Relaxed point defects in K2AsSb (P21/c)

Each is one defect in a periodic cell, named by the atoms that it adds and removes. Nearby atoms may have rearranged, and its site needn't be the most stable one. Unless it was free, the lattice is the bulk crystal's, which may come from another functional.

K in place of one Sb atom (As12K25Sb11, charge +1, atomic moments summing to 0.5 μB), loosely relaxed in r2SCAN+rVV10:
48
Lattice="-6.8258 6.7112 -0.0484 -1.5754 0 -11.7822 -6.8258 -13.4224 -0.0484" pbc="T T T"
K -6.728 -2.186 -11.35
K -6.501 -8.733 -11.32
K -6.823 4.419 -11.31
Sb -6.84 -5.51 -10.224
Sb -6.778 1.13 -10.22
K -10.497 -0.358 -9.757
K -10.572 -7.392 -9.737
K -3.688 -0.588 -9.556
As -12.288 -4.542 -9.343
As -4.916 -3.973 -9.21
As -4.983 2.76 -9.062
As -13.868 -6.601 -8.956
As -7.556 -7.388 -8.42
As -7.594 -0.676 -8.387
K -8.721 -10.641 -7.973
K -9.022 -3.883 -8.047
K -8.809 2.581 -7.823
Sb -12.443 -2.346 -7.676
Sb -6.049 4.701 -7.471
Sb -5.734 -2.233 -7.34
K -5.867 -5.581 -6.275
K -5.787 1.164 -6.214
K -12.6 -5.483 -6.142
K -9.381 -7.929 -5.677
K -9.437 -1.167 -5.532
K -2.451 -1.125 -5.524
Sb -9.295 -4.493 -4.477
Sb -9.406 -11.255 -4.401
Sb -9.504 2.236 -4.342
K -6.42 -9.384 -3.911
K -6.521 3.925 -3.866
K -6.347 -2.769 -3.848
As -7.572 -6.178 -3.341
As -7.672 0.591 -3.343
As -7.526 -12.669 -3.199
K -11.265 -6.454 -2.794
As -10.364 -9.488 -2.656
As -10.266 -2.87 -2.561
As -3.384 -2.644 -2.461
K -4.675 0.479 -2.081
K -4.583 -6.118 -1.98
Sb -8.514 -7.922 -1.501
Sb -8.425 -1.225 -1.498
Sb -1.496 -1.106 -1.371
K -9.035 -11.228 -0.366
K -8.332 -4.565 -0.378
K -8.416 2.202 -0.4
K -12.545 -5.329 -0.126

K in place of one Sb atom (As12K25Sb11, charge -1, atomic moments summing to 0.5 μB), relaxed in r2SCAN+rVV10:
48
Lattice="-6.8258 6.7112 -0.0484 -1.5754 0 -11.7822 -6.8258 -13.4224 -0.0484" pbc="T T T"
K -6.751 -8.771 -11.417
K -6.773 -2.237 -11.386
K -6.866 4.278 -11.377
K -13.795 -5.607 -10.9
Sb -6.792 -5.544 -10.281
Sb -6.773 1.065 -10.278
K -10.557 -0.589 -9.792
K -10.707 -7.282 -9.68
K -3.746 -0.677 -9.69
As -11.669 -3.783 -9.373
As -4.888 -4.021 -9.229
As -4.835 2.635 -9.247
As -7.663 -7.341 -8.45
As -7.586 5.824 -8.486
As -7.597 -0.7 -8.431
K -8.664 -10.727 -7.962
K -8.765 -3.92 -7.99
K -8.725 2.695 -7.905
Sb -5.709 -8.857 -7.419
Sb -5.727 -2.251 -7.385
Sb -5.7 4.356 -7.324
K -12.596 -5.582 -6.569
K -5.85 -5.566 -6.287
K -5.745 1.065 -6.297
K -9.412 -7.846 -5.614
K -9.466 -1.119 -5.607
K -2.533 -1.139 -5.596
Sb -9.421 -4.432 -4.493
Sb -9.582 -11.173 -4.448
Sb -9.567 2.244 -4.425
K -6.506 -9.429 -3.883
K -6.404 -2.746 -3.896
K -6.533 3.888 -3.916
As -7.641 -12.658 -3.437
As -7.629 -6.036 -3.362
As -7.659 0.66 -3.438
As -10.423 -9.33 -2.658
As -10.297 -2.751 -2.587
K -11.467 -6.204 -2.543
As -3.413 -2.656 -2.503
K -4.671 0.494 -2.077
K -4.615 -6.116 -2.047
Sb -8.407 -1.128 -1.572
Sb -8.563 -7.766 -1.518
Sb -1.487 -1.055 -1.491
K -8.803 -11.155 -0.57
K -8.347 -4.4 -0.356
K -8.45 2.212 -0.413

K in place of one Sb atom (As12K25Sb11, charge -3, atomic moments summing to 0.4 μB), relaxed in r2SCAN+rVV10:
48
Lattice="-6.8258 6.7112 -0.0484 -1.5754 0 -11.7822 -6.8258 -13.4224 -0.0484" pbc="T T T"
K -6.665 -2.278 -11.52
K -6.744 -8.758 -11.43
K -6.789 4.312 -11.312
K -13.84 -5.54 -10.87
Sb -6.836 -5.565 -10.3
Sb -6.782 1.057 -10.333
K -10.541 -0.549 -9.825
K -10.755 -7.279 -9.614
K -3.736 -0.586 -9.624
As -11.645 -3.767 -9.368
As -4.898 -4.045 -9.278
As -4.861 2.684 -9.152
As -7.582 -0.733 -8.506
As -7.693 -7.34 -8.435
As -7.568 5.887 -8.414
K -8.748 -3.939 -7.993
K -8.714 2.72 -7.986
K -8.669 -10.756 -7.898
Sb -5.711 -8.843 -7.425
Sb -5.724 -2.267 -7.424
Sb -5.737 4.395 -7.185
K -12.606 -5.546 -6.46
K -5.831 -5.566 -6.27
K -5.816 1.082 -6.244
K -9.424 -1.217 -5.658
K -9.456 -7.884 -5.57
K -2.549 -1.226 -5.519
Sb -9.586 1.967 -4.616
Sb -9.473 -4.474 -4.528
Sb -9.578 -11.204 -4.4
K -6.518 -9.407 -3.86
K -6.551 -2.746 -3.935
K -6.812 3.957 -3.673
As -7.557 0.579 -3.456
As -7.561 -12.6 -3.39
As -7.67 -6.059 -3.382
As -3.567 -2.977 -2.808
As -10.467 -9.33 -2.655
As -10.29 -2.758 -2.585
K -11.448 -6.178 -2.474
K -4.623 -6.109 -2.096
K -4.382 0.178 -2.134
Sb -8.576 -7.754 -1.495
Sb -8.39 -1.097 -1.531
Sb -0.872 -0.607 -1.03
K -8.438 2.422 -0.613
K -8.846 -11.013 -0.477
K -8.301 -4.379 -0.383

K in place of one As atom (As11K25Sb12, charge +2), relaxed in r2SCAN+rVV10:
48
Lattice="-6.8258 6.7112 -0.0484 -1.5754 0 -11.7822 -6.8258 -13.4224 -0.0484" pbc="T T T"
K -6.792 -8.959 -11.649
K -6.588 -2.208 -11.49
K -6.723 4.551 -11.495
Sb -13.606 -5.527 -10.337
Sb -6.75 1.158 -10.348
K -10.333 -0.545 -10.004
K -10.579 -7.25 -9.943
K -3.628 -0.449 -9.856
As -11.715 -3.859 -9.486
Sb -6.947 -6.376 -9.391
As -5.139 -4.368 -9.448
As -4.877 2.757 -9.338
As -7.433 -0.71 -8.542
As -7.514 6.114 -8.434
K -8.738 -3.717 -8.091
K -8.81 2.844 -8.075
K -8.839 -10.811 -7.955
Sb -5.838 -8.639 -7.836
Sb -5.515 -2.371 -7.68
Sb -5.614 4.539 -7.453
K -12.675 -5.188 -6.582
K -8.776 -7.556 -6.485
K -5.718 1.097 -6.416
K -5.632 -5.5 -6.201
K -9.425 -1.094 -5.735
K -2.435 -1.153 -5.534
Sb -9.472 -4.423 -4.593
Sb -9.367 -11.158 -4.503
K -11.28 -7.419 -4.505
Sb -9.489 2.169 -4.5
K -6.389 -2.692 -4.075
K -6.442 -9.332 -4.021
K -6.5 3.606 -3.874
As -7.714 -6.147 -3.563
As -7.424 -12.726 -3.501
As -7.577 0.581 -3.532
As -10.274 -2.641 -2.743
As -3.363 -2.71 -2.619
As -10.287 -9.656 -2.527
K -4.544 0.519 -2.141
K -4.638 -6.068 -2.025
K -11.395 -5.669 -1.848
Sb -8.386 -1.131 -1.674
Sb -8.524 -7.853 -1.647
Sb -1.433 -1.127 -1.648
K -8.317 -4.435 -0.613
K -8.381 -11.249 -0.47
K -8.28 2.233 -0.543

K in place of one As atom (As11K25Sb12, charge -2), loosely relaxed in r2SCAN+rVV10:
48
Lattice="-6.8258 6.7112 -0.0484 -1.5754 0 -11.7822 -6.8258 -13.4224 -0.0484" pbc="T T T"
K -6.645 -8.873 -11.43
K -6.759 -2.099 -11.449
K -7.007 4.445 -11.408
Sb -6.906 -5.378 -10.452
Sb -13.84 -5.633 -10.396
Sb -6.849 1.217 -10.298
K -10.91 -7.391 -10.138
K -10.719 -0.468 -9.804
K -3.811 -0.516 -9.756
As -11.797 -4.196 -9.433
As -4.938 -3.85 -9.309
As -4.833 2.787 -9.268
As -7.647 -0.529 -8.441
As -7.656 5.971 -8.422
K -8.91 -3.559 -8.197
K -8.329 -7.113 -7.864
K -8.791 2.793 -7.947
K -8.678 -10.91 -7.749
Sb -12.379 -2.4 -7.443
Sb -5.765 -2.139 -7.415
Sb -5.665 4.522 -7.391
K -5.636 -5.563 -6.455
K -12.491 -5.622 -6.417
K -5.79 1.183 -6.293
K -9.395 -1.185 -5.528
K -2.61 -1.109 -5.488
K -9.917 -8.018 -5.118
Sb -9.4 -4.674 -4.832
Sb -9.505 2.248 -4.461
Sb -9.499 -11.245 -4.282
K -6.275 -9.536 -3.977
K -6.561 -2.829 -3.888
K -6.479 3.939 -3.849
As -7.543 -6.238 -3.736
As -7.527 -12.774 -3.369
As -7.599 0.735 -3.419
As -10.061 -2.74 -2.651
As -3.511 -2.637 -2.604
As -10.321 -9.496 -2.363
K -4.622 -6.197 -2.115
K -11.284 -5.919 -2.09
K -4.71 0.557 -1.978
Sb -8.279 -7.845 -1.677
Sb -1.601 -1.128 -1.512
Sb -8.272 -1.031 -1.481
K -8.227 -4.468 -0.567
K -8.63 2.248 -0.451
K -8.36 -11.179 -0.405

K in place of one As atom (As11K25Sb12, charge +1, atomic moments summing to 0.4 μB), loosely relaxed in r2SCAN+rVV10:
48
Lattice="-6.8258 6.7112 -0.0484 -1.5754 0 -11.7822 -6.8258 -13.4224 -0.0484" pbc="T T T"
K -6.785 -2.208 -11.452
K -6.748 4.478 -11.479
K -6.684 -8.852 -11.438
Sb -13.692 -5.642 -10.343
Sb -6.748 1.178 -10.336
K -10.59 -7.27 -10.055
Sb -6.982 -5.667 -10.003
K -3.713 -0.617 -9.861
K -10.525 -0.411 -9.913
As -11.733 -4.089 -9.465
As -5.01 -4.01 -9.361
As -4.818 2.724 -9.346
As -7.55 -0.569 -8.485
As -7.567 5.978 -8.433
K -8.907 -3.542 -8.064
K -8.743 2.799 -7.989
K -8.792 -10.9 -7.884
Sb -5.699 -8.915 -7.707
Sb -12.393 -8.906 -7.521
Sb -5.672 -2.199 -7.507
K -8.596 -7.301 -6.966
K -5.615 -5.536 -6.472
K -12.666 -5.41 -6.548
K -5.692 1.139 -6.353
K -9.437 -1.09 -5.618
K -2.541 -1.152 -5.51
K -10.933 -7.557 -4.581
Sb -9.524 -4.438 -4.591
Sb -9.35 -11.204 -4.448
Sb -9.528 2.199 -4.448
K -6.388 -9.39 -4.09
K -6.413 -2.795 -4.006
K -6.501 3.674 -3.872
As -7.73 -6.21 -3.715
As -7.384 -12.819 -3.518
As -7.605 0.627 -3.473
As -10.262 -2.684 -2.666
As -3.406 -2.68 -2.567
As -10.24 -9.714 -2.454
K -4.566 0.506 -2.088
K -4.694 -6.11 -2.036
K -11.371 -5.735 -1.853
Sb -8.435 -7.875 -1.71
Sb -8.38 -1.136 -1.626
Sb -1.438 -1.138 -1.624
K -8.251 -4.479 -0.582
K -8.268 -11.269 -0.465
K -8.375 2.244 -0.496

K in place of one As atom (As11K25Sb12, charge -1, atomic moments summing to 0.4 μB), relaxed in r2SCAN+rVV10:
48
Lattice="-6.8258 6.7112 -0.0484 -1.5754 0 -11.7822 -6.8258 -13.4224 -0.0484" pbc="T T T"
K -6.659 -8.864 -11.451
K -6.753 -2.104 -11.455
K -7.019 4.45 -11.406
Sb -6.895 -5.37 -10.475
Sb -13.804 -5.598 -10.363
Sb -6.804 1.226 -10.281
K -10.913 -7.388 -10.156
K -10.714 -0.476 -9.809
K -3.79 -0.543 -9.744
As -11.782 -4.15 -9.426
As -4.938 -3.875 -9.312
As -4.843 2.776 -9.265
As -7.636 -0.531 -8.447
As -7.628 5.995 -8.41
K -8.897 -3.571 -8.181
K -8.785 2.82 -7.962
K -8.259 -7.157 -7.926
K -8.709 -10.911 -7.747
Sb -12.357 -2.393 -7.421
Sb -5.766 -2.158 -7.429
Sb -5.647 4.53 -7.395
K -12.499 -5.604 -6.407
K -5.573 -5.553 -6.428
K -5.797 1.183 -6.285
K -9.389 -1.155 -5.562
K -2.605 -1.107 -5.488
K -9.923 -7.971 -5.108
Sb -9.453 -4.562 -4.666
Sb -9.487 2.257 -4.461
Sb -9.51 -11.229 -4.281
K -6.351 -9.533 -4.012
K -6.467 -2.828 -3.951
K -6.471 3.924 -3.842
As -7.566 -6.198 -3.725
As -7.546 -12.765 -3.367
As -7.607 0.706 -3.419
As -10.175 -2.772 -2.671
As -3.493 -2.649 -2.593
As -10.302 -9.482 -2.361
K -4.639 -6.17 -2.13
K -11.337 -5.997 -2.047
K -4.69 0.558 -1.981
Sb -8.281 -7.842 -1.68
Sb -8.348 -1.133 -1.596
Sb -1.597 -1.137 -1.51
K -8.236 -4.488 -0.543
K -8.633 2.205 -0.456
K -8.367 -11.203 -0.386

Sb in place of one K atom (As12K23Sb13, charge +2), relaxed in r2SCAN+rVV10:
48
Lattice="-6.8258 6.7112 -0.0484 -1.5754 0 -11.7822 -6.8258 -13.4224 -0.0484" pbc="T T T"
K -6.764 -2.224 -11.462
K -6.869 4.483 -11.458
Sb -6.734 -8.972 -11.036
Sb -13.553 -5.43 -10.463
Sb -6.938 -5.758 -10.305
Sb -6.916 1.124 -10.259
K -10.608 -7.399 -9.954
K -10.487 -0.499 -9.875
K -3.842 -0.515 -9.839
As -11.715 -3.673 -9.602
As -5.013 -4.186 -9.388
As -5.032 2.722 -9.265
As -7.638 -7.757 -8.612
As -7.617 6.242 -8.541
As -7.586 -0.718 -8.423
K -8.791 -3.895 -7.959
K -8.891 2.799 -7.954
K -8.88 -10.776 -7.91
Sb -5.683 -2.342 -7.537
Sb -5.823 4.586 -7.514
Sb -5.659 -9.01 -7.38
K -5.763 -5.639 -6.326
K -5.849 1.139 -6.281
K -12.669 -5.588 -6.226
K -9.508 -7.85 -5.537
K -9.406 -1.113 -5.522
K -2.588 -1.133 -5.507
Sb -9.492 -11.16 -4.408
Sb -9.564 -4.458 -4.386
Sb -9.455 2.215 -4.409
K -6.406 -2.755 -3.951
K -6.417 3.951 -3.894
K -6.411 -9.509 -3.811
As -7.591 -6.028 -3.519
As -7.617 -12.742 -3.404
As -7.566 0.632 -3.412
As -10.261 -9.384 -2.555
As -3.438 -2.688 -2.553
As -10.275 -2.661 -2.471
K -11.484 -6.137 -2.11
K -4.624 -6.232 -2.031
K -4.572 0.619 -2.007
Sb -8.39 -7.746 -1.629
Sb -8.319 -1.117 -1.538
Sb -1.558 -1.106 -1.519
K -8.3 -4.469 -0.552
K -8.405 2.234 -0.527
K -8.279 -11.065 -0.446

Sb in place of one K atom (As12K23Sb13, charge -2), loosely relaxed in r2SCAN+rVV10:
48
Lattice="-6.8258 6.7112 -0.0484 -1.5754 0 -11.7822 -6.8258 -13.4224 -0.0484" pbc="T T T"
K -6.681 4.497 -11.504
K -6.729 -2.259 -11.398
Sb -6.839 1.112 -10.362
Sb -6.845 -5.645 -10.274
Sb -13.678 -5.707 -10.206
K -10.894 -0.879 -10.042
K -10.49 -7.278 -9.777
K -3.701 -0.602 -9.736
As -4.905 2.587 -9.346
As -11.845 -4.053 -9.238
As -4.955 -3.963 -9.224
As -7.726 -0.643 -8.519
K -8.714 -10.262 -8.398
As -7.565 5.864 -8.378
As -7.544 -7.173 -8.196
K -8.781 -3.932 -7.952
K -8.763 2.686 -7.977
Sb -5.784 -2.139 -7.434
Sb -5.622 4.351 -7.444
Sb -5.698 -8.891 -7.329
K -12.733 -5.568 -6.343
K -5.709 1.107 -6.342
K -5.67 -5.485 -6.231
K -9.341 -1.132 -5.584
K -9.414 -7.85 -5.532
K -2.639 -1.193 -5.534
Sb -9.342 -11.3 -4.543
Sb -9.452 -4.465 -4.496
Sb -9.456 2.202 -4.429
K -6.447 3.997 -3.968
K -6.398 -2.819 -3.939
K -6.415 -9.342 -3.765
As -7.466 0.745 -3.478
As -7.522 -12.904 -3.414
As -7.608 -6.021 -3.391
As -10.306 -9.586 -2.742
As -10.086 -2.625 -2.621
As -3.445 -2.768 -2.508
K -4.535 0.545 -2.108
K -4.547 -6.216 -1.936
K -11.578 -5.47 -1.844
Sb -8.771 -7.677 -1.618
Sb -8.172 -1.073 -1.638
Sb -1.546 -1.205 -1.491
K -8.451 -11.275 -0.475
K -8.37 -4.45 -0.373
K -8.391 2.188 -0.368
Sb -6.507 -8.614 -0.243

Sb in place of one K atom (As12K23Sb13, charge -4), loosely relaxed in r2SCAN+rVV10:
48
Lattice="-6.8258 6.7112 -0.0484 -1.5754 0 -11.7822 -6.8258 -13.4224 -0.0484" pbc="T T T"
K -6.724 -2.102 -11.341
K -6.733 4.725 -11.306
Sb -13.371 -5.021 -10.77
Sb -6.8 -5.501 -10.281
Sb -6.798 1.283 -10.336
K -11.143 -1.115 -10.205
K -10.687 -7.309 -9.718
K -3.751 -0.53 -9.652
As -4.816 2.716 -9.234
As -5.027 -3.883 -9.124
As -11.659 -4.16 -8.99
As -7.582 -7.366 -8.495
As -7.78 -0.507 -8.531
As -7.689 5.832 -8.317
K -8.546 -10.839 -8.096
K -8.732 -3.883 -8.002
K -8.821 2.697 -7.898
Sb -5.77 -8.908 -7.296
Sb -5.924 -2.052 -7.348
Sb -5.744 4.384 -7.295
K -12.695 -5.715 -6.286
K -5.907 -5.506 -6.261
K -5.778 1.158 -6.286
K -9.365 -7.994 -5.691
K -9.405 -1.138 -5.587
K -2.749 -1.195 -5.491
Sb -9.581 -4.718 -4.762
Sb -9.505 -11.258 -4.478
Sb -9.583 2.196 -4.374
K -6.588 4.007 -3.9
K -6.42 -9.47 -3.817
K -6.656 -2.821 -3.709
As -7.662 -6.154 -3.457
As -7.495 0.802 -3.464
As -7.666 -12.833 -3.4
As -10.423 -9.44 -2.677
As -9.837 -2.737 -2.712
As -3.547 -2.736 -2.462
K -11.457 -6.048 -2.297
K -4.607 0.69 -1.993
K -4.492 -6.335 -1.911
Sb -8.627 -7.812 -1.615
Sb -1.647 -1.116 -1.46
Sb -7.838 -0.672 -1.287
Sb -4.964 -9.546 -0.797
K -8.207 -11.013 -0.498
K -8.457 -4.451 -0.401
K -8.419 2.407 -0.178

Sb in place of one K atom (As12K23Sb13, charge +1, atomic moments summing to 0.5 μB), loosely relaxed in r2SCAN+rVV10:
48
Lattice="-6.8258 6.7112 -0.0484 -1.5754 0 -11.7822 -6.8258 -13.4224 -0.0484" pbc="T T T"
K -6.754 -2.169 -11.441
K -6.852 4.46 -11.436
Sb -6.695 -9.173 -11.23
Sb -6.836 -5.555 -10.36
Sb -13.76 -5.544 -10.38
Sb -6.883 1.138 -10.287
K -10.676 -7.334 -9.926
K -10.624 -0.535 -9.912
K -3.789 -0.552 -9.762
As -11.837 -3.858 -9.603
As -4.989 -4.032 -9.277
As -4.965 2.676 -9.291
As -7.578 -7.69 -8.841
As -7.661 -0.648 -8.442
As -7.59 6.041 -8.417
K -8.828 -3.844 -8.051
K -8.864 -10.71 -7.905
K -8.826 2.779 -7.916
Sb -5.702 -8.978 -7.467
Sb -5.768 -2.227 -7.442
Sb -5.705 4.477 -7.445
K -5.815 -5.606 -6.366
K -12.683 -5.595 -6.264
K -5.803 1.128 -6.285
K -9.444 -7.861 -5.565
K -9.395 -1.109 -5.544
K -2.613 -1.127 -5.475
Sb -9.472 -11.163 -4.4
Sb -9.551 -4.477 -4.423
Sb -9.488 2.235 -4.391
K -6.39 -2.798 -3.927
K -6.423 3.957 -3.885
K -6.401 -9.499 -3.82
As -7.584 -6.034 -3.514
As -7.593 -12.747 -3.392
As -7.568 0.666 -3.423
As -10.257 -9.369 -2.563
As -10.238 -2.668 -2.504
As -3.442 -2.672 -2.511
K -4.622 -6.273 -2.007
K -11.461 -6.076 -2.049
K -4.569 0.625 -2.009
Sb -8.385 -7.741 -1.62
Sb -8.28 -1.114 -1.567
Sb -1.55 -1.096 -1.49
K -8.277 -4.45 -0.544
K -8.471 2.223 -0.465
K -8.292 -11.067 -0.437

Sb in place of one K atom (As12K23Sb13, charge -1, atomic moments summing to 0.5 μB), loosely relaxed in r2SCAN+rVV10:
48
Lattice="-6.8258 6.7112 -0.0484 -1.5754 0 -11.7822 -6.8258 -13.4224 -0.0484" pbc="T T T"
K -6.757 4.5 -11.455
K -6.707 -2.205 -11.421
Sb -6.751 -5.566 -10.354
Sb -6.843 1.125 -10.35
Sb -13.707 -5.619 -10.25
K -10.839 -0.859 -10.026
K -10.609 -7.296 -9.781
K -3.739 -0.591 -9.725
As -11.829 -4.045 -9.265
As -4.937 2.638 -9.312
As -4.936 -3.935 -9.208
As -7.582 -7.293 -8.47
As -7.726 -0.642 -8.518
As -7.574 5.95 -8.395
K -8.787 -10.471 -8.125
K -8.77 -3.955 -7.999
K -8.753 2.708 -7.97
Sb -5.759 -8.911 -7.386
Sb -5.809 -2.142 -7.412
Sb -5.669 4.397 -7.407
K -12.671 -5.576 -6.329
K -5.742 -5.538 -6.328
K -5.748 1.113 -6.335
K -9.382 -7.855 -5.568
K -9.379 -1.136 -5.601
K -2.614 -1.159 -5.53
Sb -9.377 -11.254 -4.487
Sb -9.446 -4.502 -4.482
Sb -9.465 2.231 -4.449
K -6.381 -2.809 -3.948
K -6.426 3.982 -3.926
K -6.395 -9.403 -3.773
As -7.513 0.716 -3.487
As -7.536 -12.844 -3.401
As -7.565 -6.023 -3.413
As -10.259 -9.523 -2.656
As -10.135 -2.666 -2.617
As -3.435 -2.734 -2.524
K -4.56 0.571 -2.083
K -4.527 -6.179 -1.991
K -11.499 -5.71 -1.919
Sb -8.224 -1.098 -1.651
Sb -8.615 -7.693 -1.565
Sb -1.546 -1.175 -1.495
K -8.42 -11.263 -0.411
K -8.359 -4.427 -0.378
K -8.429 2.182 -0.38
Sb -6.338 -8.598 -0.13

Sb in place of one K atom (As12K23Sb13, charge -3, atomic moments summing to 0.5 μB), loosely relaxed in r2SCAN+rVV10:
48
Lattice="-6.8258 6.7112 -0.0484 -1.5754 0 -11.7822 -6.8258 -13.4224 -0.0484" pbc="T T T"
K -6.775 -2.139 -11.357
K -6.742 4.69 -11.339
Sb -13.429 -5.081 -10.654
Sb -6.811 -5.524 -10.26
Sb -6.803 1.241 -10.338
K -11.13 -1.099 -10.178
K -10.654 -7.307 -9.73
K -3.745 -0.532 -9.681
As -4.861 2.719 -9.271
As -5.009 -3.903 -9.168
As -11.646 -4.14 -8.982
As -7.769 -0.521 -8.524
As -7.577 -7.363 -8.441
As -7.609 5.92 -8.382
K -8.608 -10.768 -8.089
K -8.714 -3.905 -7.953
K -8.801 2.749 -7.924
Sb -5.88 -2.065 -7.393
Sb -5.755 -8.919 -7.271
Sb -5.74 4.401 -7.324
K -12.67 -5.674 -6.264
K -5.825 -5.531 -6.28
K -5.753 1.164 -6.325
K -9.372 -7.923 -5.635
K -9.391 -1.107 -5.605
K -2.682 -1.179 -5.534
Sb -9.522 -4.601 -4.627
Sb -9.506 -11.244 -4.471
Sb -9.568 2.213 -4.367
K -6.478 -2.846 -3.854
K -6.549 3.994 -3.904
K -6.454 -9.472 -3.78
As -7.498 0.79 -3.484
As -7.665 -12.837 -3.407
As -7.644 -6.092 -3.405
As -10.408 -9.425 -2.671
As -9.981 -2.606 -2.674
As -3.504 -2.742 -2.434
K -11.482 -6.042 -2.226
K -4.588 0.65 -2.015
K -4.607 -6.302 -1.888
Sb -8.624 -7.793 -1.61
Sb -1.61 -1.132 -1.454
Sb -8.008 -0.879 -1.49
Sb -5.01 -9.578 -0.665
K -8.245 -11.051 -0.49
K -8.541 -4.447 -0.403
K -8.431 2.257 -0.264

As in place of one K atom (As13K23Sb12, charge +2), loosely relaxed in r2SCAN+rVV10:
48
Lattice="-6.8258 6.7112 -0.0484 -1.5754 0 -11.7822 -6.8258 -13.4224 -0.0484" pbc="T T T"
K -6.784 -2.19 -11.457
K -6.886 4.503 -11.489
As -6.791 -9.16 -10.677
Sb -13.579 -5.396 -10.441
Sb -6.964 -5.751 -10.251
Sb -6.925 1.162 -10.287
K -10.555 -7.362 -9.951
K -10.565 -0.511 -9.948
K -3.86 -0.494 -9.848
As -11.708 -3.66 -9.624
As -5.064 -4.155 -9.366
As -5.031 2.756 -9.293
As -7.539 -7.883 -8.633
As -7.632 6.25 -8.537
As -7.607 -0.653 -8.443
K -8.789 -3.789 -8.003
K -8.91 -10.798 -7.864
K -8.916 2.782 -7.939
Sb -5.694 -2.281 -7.532
Sb -5.825 4.597 -7.538
Sb -12.361 -2.346 -7.372
K -5.76 -5.623 -6.331
K -5.832 1.159 -6.288
K -12.671 -5.619 -6.198
K -9.535 -7.876 -5.555
K -9.344 -1.082 -5.508
K -2.613 -1.125 -5.475
Sb -9.49 -4.483 -4.513
Sb -9.485 -11.158 -4.402
Sb -9.508 2.233 -4.377
K -6.377 -2.805 -3.972
K -6.458 3.969 -3.899
K -6.399 -9.501 -3.781
As -7.578 -6.108 -3.566
As -7.611 -12.736 -3.385
As -7.556 0.7 -3.424
As -10.308 -9.389 -2.572
As -10.181 -2.729 -2.6
As -3.455 -2.657 -2.516
K -11.447 -6.039 -2.138
K -4.658 -6.41 -1.957
K -4.588 0.622 -2.012
Sb -8.443 -7.749 -1.646
Sb -8.28 -1.136 -1.618
Sb -1.56 -1.088 -1.494
K -8.241 -4.463 -0.606
K -8.263 -11.024 -0.464
K -8.45 2.22 -0.527

As in place of one K atom (As13K23Sb12, charge -2), loosely relaxed in r2SCAN+rVV10:
48
Lattice="-6.8258 6.7112 -0.0484 -1.5754 0 -11.7822 -6.8258 -13.4224 -0.0484" pbc="T T T"
K -6.711 -1.917 -11.484
K -6.895 4.412 -11.475
As -7.195 -8.816 -10.726
Sb -6.748 -5.009 -10.534
Sb -6.87 1.205 -10.261
Sb -13.811 -5.786 -10.214
K -10.819 -7.531 -10.036
K -11.024 -0.596 -9.904
K -3.708 -0.496 -9.665
As -12.258 -3.598 -9.577
As -4.881 2.642 -9.295
As -7.764 -7.043 -9.219
As -4.826 -3.754 -9.224
As -7.75 -0.575 -8.458
As -7.543 5.88 -8.288
K -9.009 -3.819 -8.167
K -8.627 -10.366 -8.07
K -8.757 2.713 -7.808
Sb -5.851 -2.116 -7.379
Sb -5.565 4.356 -7.36
Sb -12.176 -2.566 -7.148
K -5.986 -5.751 -6.628
K -5.744 1.117 -6.253
K -12.552 -5.763 -6.233
K -9.237 -7.921 -5.636
K -9.308 -1.178 -5.506
K -2.65 -1.124 -5.447
Sb -9.325 -4.616 -4.562
Sb -9.445 -11.219 -4.471
Sb -9.571 2.206 -4.293
K -6.278 -3.026 -3.884
K -6.522 3.992 -3.898
K -6.309 -9.548 -3.827
As -7.47 -6.173 -3.477
As -7.534 -12.717 -3.373
As -7.553 0.719 -3.397
As -10.346 -9.416 -2.683
As -10.06 -2.863 -2.649
As -3.407 -2.582 -2.463
K -11.359 -6.027 -2.053
K -4.535 0.713 -2.005
Sb -8.431 -7.89 -1.679
K -4.743 -6.752 -1.741
Sb -8.211 -1.202 -1.638
Sb -1.523 -1.033 -1.443
K -8.108 -10.989 -0.358
K -8.305 -4.551 -0.4
K -8.59 2.166 -0.446

As in place of one K atom (As13K23Sb12, charge -4), loosely relaxed in r2SCAN+rVV10:
48
Lattice="-6.8258 6.7112 -0.0484 -1.5754 0 -11.7822 -6.8258 -13.4224 -0.0484" pbc="T T T"
K -6.729 -2.06 -11.307
K -6.745 4.766 -11.278
Sb -13.351 -4.9 -10.904
K -11.485 -1.302 -10.463
Sb -6.773 1.323 -10.306
Sb -6.819 -5.442 -10.244
K -10.691 -7.289 -9.717
K -3.777 -0.508 -9.634
As -4.797 2.768 -9.226
As -5.036 -3.838 -9.086
As -11.687 -4.167 -9.039
As -7.594 -7.362 -8.499
As -7.771 -0.455 -8.498
As -7.738 5.831 -8.297
K -8.49 -10.885 -8.181
K -8.768 -3.773 -8.007
K -8.835 2.705 -7.851
Sb -5.762 -8.881 -7.318
Sb -5.932 -2.011 -7.311
Sb -5.761 4.42 -7.293
K -12.699 -5.699 -6.294
K -5.917 -5.484 -6.275
K -5.759 1.201 -6.25
K -9.353 -8.001 -5.701
K -9.41 -1.118 -5.578
K -2.753 -1.215 -5.444
Sb -9.571 -4.722 -4.77
Sb -9.472 -11.258 -4.471
Sb -9.59 2.177 -4.321
K -6.562 3.984 -3.87
K -6.394 -9.501 -3.812
K -6.643 -2.814 -3.679
As -7.627 -6.154 -3.496
As -7.65 -12.843 -3.387
As -7.505 0.781 -3.421
As -10.361 -9.446 -2.656
As -9.884 -2.793 -2.707
As -3.528 -2.744 -2.408
K -11.424 -6.103 -2.326
K -4.595 0.71 -1.964
K -4.552 -6.482 -1.887
Sb -8.549 -7.799 -1.634
Sb -1.633 -1.116 -1.429
Sb -7.819 -0.675 -1.227
As -11.71 -3.018 -1.028
K -8.118 -10.993 -0.502
K -8.428 -4.456 -0.427
K -8.451 2.367 -0.114
